Relaxed structures: I4/mmm Cs2HgO2(001) on Fm-3m LiF(100)

2 cells of Cs2HgO2(001) on 5 of LiF(100), with [110] along [01-3]; the film is strained by +1.8% and +1.8% in the plane and −1.1% along its normal. The learned potential PET-MAD placed the film on the substrate, for up to three pairs of terminations. DFT then relaxed up to 6 Å on each side of the interface, with the rest of the substrate held and the rest of the film rigid, and the same atoms of each slab alone.

The interface (12 Cs, 45 F, 6 Hg, 45 Li and 12 O atoms), relaxed in r2SCAN+rVV10:
120
Lattice="2.8046 5.6093 0 -5.6093 2.8046 0 0 0 51.84" pbc="T T F"
F -1.398 1.402 6.791
F -4.202 4.207 6.791
F -1.398 4.207 6.791
F 1.407 4.207 6.791
F -1.398 7.011 6.791
Li -2.803 2.803 6.873
Li 0.001 2.803 6.873
Li -2.803 5.607 6.873
Li 0.001 5.607 6.873
Li -2.803 8.412 6.873
Li -1.398 1.404 8.807
F -5.607 2.804 8.818
F -2.802 2.804 8.818
F 0.003 2.804 8.818
Li -4.203 4.209 8.807
Li -1.398 4.209 8.807
Li 1.407 4.209 8.807
F -2.802 5.609 8.818
F 0.003 5.609 8.818
Li -1.398 7.013 8.807
Li 0 0 10.807
F -1.402 1.402 10.807
Li -2.805 2.805 10.807
Li 0 2.805 10.807
F -4.207 4.207 10.807
F -1.402 4.207 10.807
F 1.402 4.207 10.807
Li -2.805 5.609 10.807
Li 0 5.609 10.807
F -1.402 7.012 10.807
F 0 0 12.79
Li -1.402 1.402 12.79
F -2.805 2.805 12.79
F 0 2.805 12.79
Li -4.207 4.207 12.79
Li -1.402 4.207 12.79
Li 1.402 4.207 12.79
F -2.805 5.609 12.79
F 0 5.609 12.79
Li -1.402 7.012 12.79
Li 0 0 14.773
F -1.402 1.402 14.773
Li -2.805 2.805 14.773
Li 0 2.805 14.773
F -4.207 4.207 14.773
F -1.402 4.207 14.773
F 1.402 4.207 14.773
Li -2.805 5.609 14.773
Li 0 5.609 14.773
F -1.402 7.012 14.773
F 0 0 16.756
Li -1.402 1.402 16.756
F -2.805 2.805 16.756
F 0 2.805 16.756
Li -4.207 4.207 16.756
Li -1.402 4.207 16.756
Li 1.402 4.207 16.756
F -2.805 5.609 16.756
F 0 5.609 16.756
Li -1.402 7.012 16.756
Li -0.006 0.004 18.744
F -1.407 1.401 18.745
Li -2.801 2.812 18.744
Li 0 2.805 18.747
F -4.205 4.202 18.745
F -1.404 4.212 18.745
F 1.407 4.209 18.745
Li -2.808 5.603 18.744
Li 0.006 5.606 18.744
F -1.403 7.012 18.749
F -0.004 0.009 20.736
F -2.796 2.809 20.736
F 0 2.805 20.693
F -2.814 5.606 20.735
F 0.003 5.601 20.735
Li -1.402 7.012 20.699
Li -1.358 1.435 20.763
Li -1.371 4.163 20.762
Li 1.358 4.176 20.762
Li -4.239 4.251 20.763
Li -5.561 2.813 22.622
Li -2.796 2.758 22.62
Li -0.048 5.6 22.616
Li -2.814 5.658 22.618
F -1.402 7.011 22.665
F -1.42 1.379 22.827
F -4.184 4.191 22.828
F -1.427 4.224 22.828
F 1.418 4.232 22.828
Li -0.004 2.809 23.504
O -0.008 2.811 25.51
Cs -2.814 4.221 25.537
Cs 1.385 5.622 25.536
O -1.414 7.03 25.904
Hg -0.013 2.814 27.492
Hg -1.42 7.028 27.847
O -0.019 2.818 29.456
O -1.426 7.027 29.814
Cs -2.825 4.222 30.036
Cs 1.382 5.625 30.036
Cs -0.021 2.82 32.523
Cs -1.423 7.027 32.523
O -2.827 4.221 32.903
O 1.38 5.624 32.903
Hg -2.827 4.222 34.885
Hg 1.38 5.624 34.885
O -2.828 4.221 36.867
O 1.379 5.623 36.867
Cs -0.021 2.82 37.246
Cs -1.423 7.027 37.246
Cs -2.825 4.223 39.733
Cs 1.382 5.625 39.733
O -0.022 2.819 40.114
O -1.424 7.026 40.114
Hg -0.021 2.823 42.081
Hg -1.423 7.03 42.081
O -0.018 2.828 44.045
O -1.42 7.035 44.045
Cs -2.824 4.226 44.546
Cs 1.382 5.629 44.546

The strained slab of I4/mmm Cs2HgO2(001) alone (12 Cs, 6 Hg and 12 O atoms), relaxed in r2SCAN+rVV10:
30
Lattice="2.8046 5.6093 0 -5.6093 2.8046 0 0 0 33.6" pbc="T T F"
Cs -2.836 4.241 7.215
Cs 1.373 5.639 7.216
O -0.019 2.84 7.643
O -1.427 7.047 7.644
Hg -0.03 2.835 9.608
Hg -1.433 7.042 9.609
O -0.039 2.831 11.574
O -1.439 7.038 11.575
Cs -2.837 4.233 11.96
Cs 1.37 5.636 11.96
Cs -0.032 2.831 14.447
Cs -1.435 7.038 14.447
O -2.838 4.233 14.827
O 1.369 5.635 14.827
Hg -2.839 4.233 16.809
Hg 1.368 5.635 16.809
O -2.839 4.232 18.791
O 1.368 5.634 18.791
Cs -0.032 2.831 19.171
Cs -1.435 7.038 19.171
Cs -2.837 4.234 21.658
Cs 1.37 5.636 21.658
O -0.034 2.83 22.038
O -1.436 7.037 22.038
Hg -0.032 2.834 24.005
Hg -1.435 7.041 24.005
O -0.03 2.839 25.969
O -1.432 7.046 25.969
Cs -2.836 4.237 26.471
Cs 1.371 5.64 26.471
